Relaxed crystal structures

Li2TeCl6 (P-31m), relaxed in r2SCAN+rVV10:
{"group": "P-31m", "cell": {"a": 6.38, "c": 5.874}, "sites": [["Li", "2c", "1/3", "2/3", 0], ["Te", "1a", 0, 0, 0], ["Cl", "6k", 0.3335, 0, 0.2415]]}

Li2TeCl6 (P-31m), relaxed in r2SCAN+rVV10:
{"group": "P-31m", "cell": {"a": 6.306, "c": 5.752}, "sites": [["Li", "2d", "1/3", "2/3", 0.5], ["Te", "1a", 0, 0, 0], ["Cl", "6k", 0.3361, 0, 0.2498]]}

Li2ZrCl6 (P-31m), relaxed in r2SCAN+rVV10:
{"group": "P-31m", "cell": {"a": 6.303, "c": 5.848}, "sites": [["Li", "2c", "1/3", "2/3", 0], ["Zr", "1a", 0, 0, 0], ["Cl", "6k", 0.3244, 0, 0.2386]]}
